Relaxed structures: Ti4AlCN2

The amount of P in Ti4AlCN2 was varied, by putting it in place of one N atom in cells of 48 and 16 atoms. In each cell the atoms and the lattice relaxed.

Ti4AlCN2 (P63/mmc), relaxed in PBEsol:
{"group": "P6_3/mmc", "cell": {"a": 2.989, "c": 23.26}, "sites": [["Al", "2c", "1/3", "2/3", 0.25], ["C", "2a", 0, 0, 0], ["N", "4f", "1/3", "2/3", 0.607], ["Ti", "4e", 0, 0, 0.1546], ["Ti", "4f", "1/3", "2/3", 0.0527]]}

Ti4AlCN2 (P63/mmc), relaxed in HISS:
{"group": "P6_3/mmc", "cell": {"a": 2.976, "c": 23.241}, "sites": [["Al", "2c", "1/3", "2/3", 0.25], ["C", "2a", 0, 0, 0], ["N", "4f", "1/3", "2/3", 0.6064], ["Ti", "4e", 0, 0, 0.1553], ["Ti", "4f", "1/3", "2/3", 0.0529]]}

Ti4AlCN2 (P63/mmc), relaxed in HSE06:
{"group": "P6_3/mmc", "cell": {"a": 2.989, "c": 23.304}, "sites": [["Al", "2c", "1/3", "2/3", 0.25], ["C", "2a", 0, 0, 0], ["N", "4f", "1/3", "2/3", 0.6065], ["Ti", "4e", 0, 0, 0.1551], ["Ti", "4f", "1/3", "2/3", 0.053]]}

P substituting for N in Ti4AlCN2 (P63/mmc), 8.33% P, relaxed in r2SCAN:
{"group": "P31m", "cell": {"a": 5.254, "c": 23.535}, "sites": [["Al", "1a", 0, 0, 0.2487], ["Al", "2b", "1/3", "2/3", 0.2487], ["Al", "3c", 0, 0.329, 0.7539], ["C", "3c", 0, 0.6667, 0.0013], ["C", "3c", 0, 0.6682, 0.4966], ["N", "1a", 0, 0, 0.8953], ["N", "2b", "1/3", "2/3", 0.6052], ["N", "2b", "1/3", "2/3", 0.8953], ["N", "3c", 0, 0.3323, 0.3902], ["N", "3c", 0, 0.3333, 0.1073], ["P", "1a", 0, 0, 0.6119], ["Ti", "1a", 0, 0, 0.0533], ["Ti", "1a", 0, 0, 0.4447], ["Ti", "2b", "1/3", "2/3", 0.0532], ["Ti", "2b", "1/3", "2/3", 0.4438], ["Ti", "3c", 0, 0.333, 0.9493], ["Ti", "3c", 0, 0.3478, 0.5481], ["Ti", "3c", 0, 0.6287, 0.6587], ["Ti", "3c", 0, 0.6662, 0.8481], ["Ti", "3c", 0, 0.6666, 0.1545], ["Ti", "3c", 0, 0.6668, 0.3432]]}

P substituting for N in Ti4AlCN2 (P63/mmc), 8.33% P, relaxed in PBEsol:
{"group": "P31m", "cell": {"a": 5.226, "c": 23.358}, "sites": [["Al", "1a", 0, 0, 0.2487], ["Al", "2b", "1/3", "2/3", 0.2487], ["Al", "3c", 0, 0.3287, 0.754], ["C", "3c", 0, 0.6667, 0.0013], ["C", "3c", 0, 0.6686, 0.4966], ["N", "1a", 0, 0, 0.8952], ["N", "2b", "1/3", "2/3", 0.6051], ["N", "2b", "1/3", "2/3", 0.8953], ["N", "3c", 0, 0.3323, 0.3902], ["N", "3c", 0, 0.3333, 0.1074], ["P", "1a", 0, 0, 0.6118], ["Ti", "1a", 0, 0, 0.0532], ["Ti", "1a", 0, 0, 0.4447], ["Ti", "2b", "1/3", "2/3", 0.0532], ["Ti", "2b", "1/3", "2/3", 0.4437], ["Ti", "3c", 0, 0.3331, 0.9494], ["Ti", "3c", 0, 0.3484, 0.548], ["Ti", "3c", 0, 0.6277, 0.6584], ["Ti", "3c", 0, 0.6662, 0.8487], ["Ti", "3c", 0, 0.6666, 0.154], ["Ti", "3c", 0, 0.6668, 0.3436]]}

P substituting for N in Ti4AlCN2 (P63/mmc), 8.33% P, relaxed in HISS:
{"group": "P31m", "cell": {"a": 5.203, "c": 23.34}, "sites": [["Al", "1a", 0, 0, 0.2489], ["Al", "2b", "1/3", "2/3", 0.2488], ["Al", "3c", 0, 0.3288, 0.7537], ["C", "3c", 0, 0.6667, 0.0013], ["C", "3c", 0, 0.6681, 0.4967], ["N", "1a", 0, 0, 0.8957], ["N", "2b", "1/3", "2/3", 0.6048], ["N", "2b", "1/3", "2/3", 0.8957], ["N", "3c", 0, 0.3319, 0.3907], ["N", "3c", 0, 0.3334, 0.1068], ["P", "1a", 0, 0, 0.6118], ["Ti", "1a", 0, 0, 0.0535], ["Ti", "1a", 0, 0, 0.4447], ["Ti", "2b", "1/3", "2/3", 0.0534], ["Ti", "2b", "1/3", "2/3", 0.4438], ["Ti", "3c", 0, 0.333, 0.9489], ["Ti", "3c", 0, 0.3476, 0.5482], ["Ti", "3c", 0, 0.6295, 0.6588], ["Ti", "3c", 0, 0.6661, 0.8477], ["Ti", "3c", 0, 0.6666, 0.1549], ["Ti", "3c", 0, 0.6668, 0.3431]]}

P substituting for N in Ti4AlCN2 (P63/mmc), 8.33% P, relaxed in HSE06:
{"group": "P31m", "cell": {"a": 5.225, "c": 23.411}, "sites": [["Al", "1a", 0, 0, 0.2489], ["Al", "2b", "1/3", "2/3", 0.2488], ["Al", "3c", 0, 0.3284, 0.7538], ["C", "3c", 0, 0.6667, 0.0013], ["C", "3c", 0, 0.6683, 0.4966], ["N", "1a", 0, 0, 0.8956], ["N", "2b", "1/3", "2/3", 0.6048], ["N", "2b", "1/3", "2/3", 0.8956], ["N", "3c", 0, 0.3319, 0.3905], ["N", "3c", 0, 0.3333, 0.107], ["P", "1a", 0, 0, 0.6118], ["Ti", "1a", 0, 0, 0.0536], ["Ti", "1a", 0, 0, 0.4446], ["Ti", "2b", "1/3", "2/3", 0.0536], ["Ti", "2b", "1/3", "2/3", 0.4435], ["Ti", "3c", 0, 0.333, 0.9489], ["Ti", "3c", 0, 0.3483, 0.5481], ["Ti", "3c", 0, 0.6287, 0.6587], ["Ti", "3c", 0, 0.6661, 0.8479], ["Ti", "3c", 0, 0.6666, 0.1548], ["Ti", "3c", 0, 0.6669, 0.3433]]}

P substituting for N in Ti4AlCN2 (P63/mmc), 25% P, relaxed in r2SCAN:
16
Lattice="3.0568 0 0 -1.5284 2.6473 0 0 0 24.0913" pbc="T T T"
C 0 0 0.116
Ti 0 1.765 1.326
N 1.528 0.882 2.604
Ti 0 0 3.702
Al 0 1.765 5.909
Ti 0 0 8.132
N 1.528 0.882 9.216
Ti 0 1.765 10.479
C 0 0 11.729
Ti 1.528 0.882 12.887
P 0 1.765 14.607
Ti 0 0 16.236
Al 1.528 0.882 18.407
Ti 0 0 20.621
N 0 1.765 21.718
Ti 1.528 0.882 22.994

P substituting for N in Ti4AlCN2 (P63/mmc), 25% P, relaxed in PBEsol:
16
Lattice="3.0355 0 0 -1.5177 2.6288 0 0 0 23.9588" pbc="T T T"
C 0 0 0.121
Ti 0 1.753 1.323
N 1.518 0.876 2.59
Ti 0 0 3.67
Al 0 1.753 5.873
Ti 0 0 8.091
N 1.518 0.876 9.159
Ti 0 1.753 10.407
C 0 0 11.653
Ti 1.518 0.876 12.796
P 0 1.753 14.517
Ti 0 0 16.157
Al 1.518 0.876 18.32
Ti 0 0 20.532
N 0 1.753 21.609
Ti 1.518 0.876 22.875

P substituting for N in Ti4AlCN2 (P63/mmc), 25% P, relaxed in HISS:
16
Lattice="3.0271 0 0 -1.5135 2.6215 0 0 0 23.8863" pbc="T T T"
C 0 0 0.111
Ti 0 1.748 1.322
N 1.514 0.874 2.568
Ti 0 0 3.687
Al 0 1.748 5.867
Ti 0 0 8.07
N 1.514 0.874 9.155
Ti 0 1.748 10.402
C 0 0 11.643
Ti 1.514 0.874 12.796
P 0 1.748 14.485
Ti 0 0 16.075
Al 1.514 0.874 18.228
Ti 0 0 20.419
N 0 1.748 21.538
Ti 1.514 0.874 22.78

P substituting for N in Ti4AlCN2 (P63/mmc), 25% P, relaxed in HSE06:
16
Lattice="3.04 0 0 -1.52 2.6327 0 0 0 23.9589" pbc="T T T"
C 0 0 0.116
Ti 0 1.755 1.325
N 1.52 0.878 2.583
Ti 0 0 3.689
Al 0 1.755 5.88
Ti 0 0 8.093
N 1.52 0.878 9.173
Ti 0 1.755 10.422
C 0 0 11.669
Ti 1.52 0.878 12.821
P 0 1.755 14.524
Ti 0 0 16.136
Al 1.52 0.878 18.297
Ti 0 0 20.5
N 0 1.755 21.605
Ti 1.52 0.878 22.859
